Relaxed crystal structures

Cu2Mn3O8 (R3m), relaxed in r2SCAN+U:
{"group": "R3m", "cell": {"a": 5.756, "c": 14.392}, "sites": [["Cu", "3a", 0, 0, 0], ["Cu", "3a", 0, 0, 0.3775], ["Mn", "9b", 0.4973, 0.5027, 0.5015], ["O", "3a", 0, 0, 0.238], ["O", "3a", 0, 0, 0.7659], ["O", "9b", 0.151, 0.849, 0.0923], ["O", "9b", 0.8506, 0.1494, 0.9063]]}

Cu2MnO3 (Cm), relaxed in r2SCAN+U:
{"group": "Cm", "cell": {"a": 11.661, "b": 2.895, "c": 8.813, "beta": 113.4}, "sites": [["Cu", "2a", 0, 0, 0], ["Mn", "2a", 0.6692, 0, 0.3303], ["Mn", "2a", 0.3115, 0, 0.6651], ["Cu", "2a", 0.3685, 0, 0.2073], ["Cu", "2a", 0.9841, 0, 0.4904], ["Cu", "2a", 0.6223, 0, 0.7939], ["O", "2a", 0.4901, 0, 0.8493], ["O", "2a", 0.2198, 0, 0.2285], ["O", "2a", 0.8363, 0, 0.5258], ["O", "2a", 0.5059, 0, 0.1552], ["O", "2a", 0.1266, 0, 0.4455], ["O", "2a", 0.7694, 0, 0.7746]]}

CaCu2MnO6 (C2/m), relaxed in r2SCAN+U:
{"group": "C2/m", "cell": {"a": 4.988, "b": 8.666, "c": 5.686, "beta": 105.52}, "sites": [["Mn", "2b", 0, 0.5, 0], ["Cu", "4g", 0, 0.1692, 0], ["Ca", "2c", 0, 0, 0.5], ["O", "4i", 0.2308, 0, 0.186], ["O", "8j", 0.2204, 0.342, 0.1881]]}

Ca3Cu2Mn3O12 (P1), relaxed in r2SCAN+U:
{"group": "P1", "cell": {"a": 6.267, "b": 5.805, "c": 7.725, "alpha": 78.27, "beta": 99.59, "gamma": 62.5}, "sites": [["Mn", "1a", 0, 0, 0], ["Mn", "1a", 0.0083, 0.8266, 0.6698], ["Mn", "1a", 0.0159, 0.3318, 0.6701], ["Cu", "1a", 0.017, 0.1693, 0.3293], ["Cu", "1a", -0.02, 0.6814, 0.32], ["Ca", "1a", 0.4492, 0.2379, 0.0982], ["Ca", "1a", 0.5561, 0.7465, 0.8829], ["Ca", "1a", 0.5041, 0.4127, 0.4641], ["O", "1a", 0.2076, 0.1383, 0.9177], ["O", "1a", 0.2031, 0.6907, 0.9186], ["O", "1a", 0.1931, 0.8379, 0.2504], ["O", "1a", 0.2179, 0.338, 0.295], ["O", "1a", 0.1982, -0.0016, 0.6061], ["O", "1a", 0.1984, 0.5071, 0.6098], ["O", "1a", 0.8005, 0.3046, 0.0678], ["O", "1a", 0.7903, 0.8669, 0.0612], ["O", "1a", 0.8084, 1.011, 0.4091], ["O", "1a", 0.8202, 0.4859, 0.4123], ["O", "1a", 0.8198, 0.1607, 0.7348], ["O", "1a", 0.8175, 0.6617, 0.7077]]}

Ca2Cu3Mn3O12 (P-1), relaxed in r2SCAN+U:
{"group": "P-1", "cell": {"a": 5.012, "b": 4.963, "c": 11.34, "alpha": 102.9, "beta": 89.37, "gamma": 120.33}, "sites": [["Mn", "1a", 0, 0, 0], ["Cu", "2i", 0.3294, 0.6585, 0.9874], ["Ca", "2i", 0.4113, 0.8333, 0.2498], ["Cu", "1f", 0.5, 0, 0.5], ["Mn", "2i", 0.8357, 0.6714, 0.5001], ["O", "2i", 0.3414, 0.0457, 0.0937], ["O", "2i", 0.0456, 0.3929, 0.0936], ["O", "2i", 0.6975, 0.7489, 0.0934], ["O", "2i", 0.9062, 0.0671, 0.6002], ["O", "2i", 0.5282, 0.4046, 0.5912], ["O", "2i", 0.1847, 0.717, 0.5912]]}

Cu2MnO5 (Cc), relaxed in r2SCAN+U:
{"group": "Cc", "cell": {"a": 9.567, "b": 4.93, "c": 6.948, "beta": 111.43}, "sites": [["Cu", "4a", 0, 0.0049, 0], ["Cu", "4a", 0.8744, 0.5032, 0.7951], ["Mn", "4a", 0.1273, 0.4938, 0.2222], ["O", "4a", 0.0009, 0.797, 0.2507], ["O", "4a", 0.9212, 0.3406, 0.0678], ["O", "4a", 0.0909, 0.3462, 0.4572], ["O", "4a", 0.8034, 0.8478, 0.8567], ["O", "4a", 0.1881, 0.8311, 0.6587]]}

Cu3Mn3O8 (Imm2), relaxed in r2SCAN+U:
{"group": "Imm2", "cell": {"a": 5.795, "b": 5.761, "c": 8.716}, "sites": [["Cu", "2a", 0, 0, 0.392], ["Mn", "2b", 0, 0.5, 0.6129], ["Cu", "4d", 0, 0.2517, 0.0053], ["Mn", "4c", 0.251, 0, 0.7545], ["O", "4d", 0, 0.2774, 0.2613], ["O", "4d", 0, 0.2214, 0.7515], ["O", "4c", 0.2267, 0, 0.9755], ["O", "4c", 0.2707, 0, 0.5354]]}
